Relaxed structures: Fd-3m Ge(110) on P3121 BaZnO2(01-12)

3 cells of Ge(110) on 1 of BaZnO2(01-12), with [001] along [2-1-10]; the film is strained by +3.6% and +1.4% in the plane and −1.3% along its normal. The learned potential PET-MAD placed the film on the substrate, for up to three pairs of terminations. DFT then relaxed up to 6 Å on each side of the interface, with the rest of the substrate held and the rest of the film rigid, and the same atoms of each slab alone.

The interface (Ba21Ge66H6O42Zn21), relaxed in r2SCAN+rVV10:
156
Lattice="5.8628 0 0 0 12.1664 0 0 0 56" pbc="T T F"
O 5.494 4.646 7.4
O 2.184 8.601 7.721
Ba 0.951 2.705 8.187
Ba 0.938 6.504 8.298
O 4.271 2.102 8.488
Zn 3.776 8.876 8.48
Ba 0.9 10.531 8.529
Zn 4.161 4.153 8.565
Zn 3.622 0.426 8.713
O 4.136 10.837 8.683
O 2.493 4.559 9.386
O 5.131 8.227 9.567
O 1.939 0.644 9.77
O 5.36 4.191 10.406
Zn 1.229 4.691 10.962
O 1.283 10.137 11.1
Ba 3.809 2.365 11.206
Ba 3.975 6.27 11.194
Zn 0.51 8.388 11.169
O 1.332 6.688 11.306
Ba 3.903 10.457 11.326
Zn 1.193 12.135 11.4
O 5.353 0.359 12.168
O 2.119 3.97 12.504
O 5.044 8.648 12.702
O 2.423 0.03 13.037
Zn 4.147 0.458 13.759
O 4.259 5.894 13.852
Ba 1.014 2.089 14.021
Zn 3.432 4.169 13.986
Ba 1.014 6.25 13.951
Ba 0.904 10.252 13.986
O 4.259 2.444 14.12
Zn 4.147 7.881 14.213
O 2.423 8.308 14.936
O 5.044 11.857 15.27
O 2.112 4.41 15.499
O 5.354 7.959 15.833
O 1.328 1.656 16.649
Zn 1.215 8.387 16.556
Ba 3.945 2.012 16.748
Ba 3.836 6.015 16.783
Ba 3.945 10.017 16.817
Zn 0.501 12.098 16.783
O 1.328 10.373 16.916
Zn 1.215 3.643 17.01
O 5.354 4.071 17.732
O 2.112 7.619 18.067
O 5.044 0.172 18.296
O 2.423 3.721 18.63
Zn 4.147 4.149 19.352
O 4.259 9.585 19.446
Ba 1.014 9.941 19.544
Ba 0.904 1.777 19.579
Ba 1.014 5.78 19.614
Zn 3.432 7.86 19.579
O 4.259 6.135 19.713
Zn 4.147 11.572 19.806
O 2.423 11.999 20.529
O 5.044 3.382 20.863
O 2.063 8.078 21.042
O 5.378 11.578 21.396
Ba 3.906 1.535 22.205
Zn 1.201 12.05 22.158
O 1.268 5.381 22.322
Ba 3.777 9.667 22.345
O 1.294 1.88 22.447
Zn 0.469 3.622 22.414
Ba 3.938 5.716 22.454
Zn 1.128 7.398 22.567
O 5.344 7.872 23.468
O 2.07 11.249 23.709
O 5.101 3.786 23.991
O 2.427 7.653 24.033
O 4.336 0.952 24.564
Ba 0.972 1.472 25.023
Zn 4.011 7.842 25.079
Ba 1.018 5.578 25.191
Ba 0.945 9.499 25.21
Zn 3.414 11.604 25.198
Zn 4.145 2.828 25.362
O 4.242 9.791 25.748
O 2.339 3.511 25.953
O 4.701 6.37 26.106
Ge 2.371 7.875 27.645
Ge 2.728 12.064 27.571
Ge 4.343 1.847 27.666
Ge 2.858 3.785 27.748
Ge 3.968 6.05 27.747
Ge 3.851 9.865 27.682
Ge 5.618 9.952 29.489
Ge 1.22 11.983 29.536
Ge 1.155 3.888 29.552
Ge 5.594 5.922 29.6
Ge 5.666 1.837 29.667
Ge 1.145 7.934 29.704
Ge 2.667 3.876 31.529
Ge 4.131 9.971 31.508
Ge 2.669 11.968 31.537
Ge 4.112 1.836 31.564
Ge 4.105 5.891 31.562
Ge 2.691 7.939 31.589
Ge 5.604 1.845 33.523
Ge 1.188 3.873 33.523
Ge 5.604 5.9 33.523
Ge 1.188 7.928 33.523
Ge 5.604 9.956 33.523
Ge 1.188 11.984 33.523
Ge 4.12 1.845 35.498
Ge 2.672 3.872 35.497
Ge 4.12 5.9 35.498
Ge 2.672 7.928 35.497
Ge 4.12 9.956 35.498
Ge 2.672 11.983 35.497
Ge 5.604 1.845 37.471
Ge 1.188 3.873 37.471
Ge 5.604 5.9 37.471
Ge 1.188 7.928 37.471
Ge 5.604 9.956 37.471
Ge 1.188 11.984 37.471
Ge 4.12 1.845 39.445
Ge 2.672 3.872 39.445
Ge 4.12 5.9 39.445
Ge 2.672 7.928 39.445
Ge 4.12 9.956 39.445
Ge 2.672 11.983 39.445
Ge 5.604 1.845 41.419
Ge 1.188 3.873 41.419
Ge 5.604 5.9 41.419
Ge 1.188 7.928 41.419
Ge 5.604 9.956 41.419
Ge 1.188 11.984 41.419
Ge 4.123 1.847 43.393
Ge 2.673 3.876 43.393
Ge 4.123 5.903 43.393
Ge 2.673 7.931 43.393
Ge 4.123 9.958 43.393
Ge 2.673 11.987 43.393
Ge 5.609 1.848 45.367
Ge 1.184 3.877 45.365
Ge 5.609 5.904 45.367
Ge 1.184 7.932 45.365
Ge 5.609 9.959 45.367
Ge 1.184 11.988 45.365
Ge 4.088 1.855 47.281
Ge 2.708 3.882 47.278
Ge 4.088 5.91 47.281
Ge 2.708 7.937 47.278
Ge 4.088 9.966 47.281
Ge 2.708 11.993 47.278
H 4.923 1.849 48.576
H 1.879 3.881 48.578
H 4.923 5.905 48.576
H 1.879 7.937 48.578
H 4.923 9.96 48.576
H 1.879 11.992 48.578

The strained slab of Fd-3m Ge(110) alone (Ge66H6), relaxed in r2SCAN+rVV10:
72
Lattice="5.8628 0 0 0 12.1664 0 0 0 34.56" pbc="T T F"
Ge 2.521 3.868 6.725
Ge 2.521 7.923 6.725
Ge 2.521 11.978 6.725
Ge 3.717 1.84 7.474
Ge 3.717 5.895 7.474
Ge 3.717 9.951 7.474
Ge 5.665 1.838 8.899
Ge 1.22 3.866 8.877
Ge 5.665 5.894 8.899
Ge 1.22 7.921 8.877
Ge 5.665 9.949 8.899
Ge 1.22 11.977 8.877
Ge 4.101 1.835 10.87
Ge 2.657 3.863 10.874
Ge 4.101 5.891 10.87
Ge 2.657 7.919 10.874
Ge 4.101 9.946 10.87
Ge 2.657 11.974 10.874
Ge 5.596 1.831 12.853
Ge 1.181 3.859 12.854
Ge 5.596 5.887 12.853
Ge 1.181 7.915 12.854
Ge 5.596 9.942 12.853
Ge 1.181 11.97 12.854
Ge 4.112 1.832 14.828
Ge 2.665 3.859 14.827
Ge 4.112 5.887 14.828
Ge 2.665 7.914 14.827
Ge 4.112 9.943 14.828
Ge 2.665 11.97 14.827
Ge 5.596 1.831 16.801
Ge 1.181 3.859 16.802
Ge 5.596 5.887 16.801
Ge 1.181 7.915 16.802
Ge 5.596 9.942 16.801
Ge 1.181 11.97 16.802
Ge 4.112 1.832 18.775
Ge 2.665 3.859 18.775
Ge 4.112 5.887 18.775
Ge 2.665 7.914 18.775
Ge 4.112 9.943 18.775
Ge 2.665 11.97 18.775
Ge 5.596 1.831 20.749
Ge 1.181 3.859 20.749
Ge 5.596 5.887 20.749
Ge 1.181 7.915 20.749
Ge 5.596 9.942 20.749
Ge 1.181 11.97 20.749
Ge 4.115 1.834 22.723
Ge 2.665 3.862 22.723
Ge 4.115 5.89 22.723
Ge 2.665 7.918 22.723
Ge 4.115 9.945 22.723
Ge 2.665 11.973 22.723
Ge 5.601 1.835 24.697
Ge 1.176 3.864 24.695
Ge 5.601 5.891 24.697
Ge 1.176 7.919 24.695
Ge 5.601 9.946 24.697
Ge 1.176 11.975 24.695
Ge 4.08 1.841 26.611
Ge 2.7 3.869 26.608
Ge 4.08 5.897 26.611
Ge 2.7 7.924 26.608
Ge 4.08 9.952 26.611
Ge 2.7 11.979 26.608
H 4.915 1.836 27.906
H 1.871 3.868 27.907
H 4.915 5.892 27.906
H 1.871 7.923 27.907
H 4.915 9.947 27.906
H 1.871 11.979 27.907
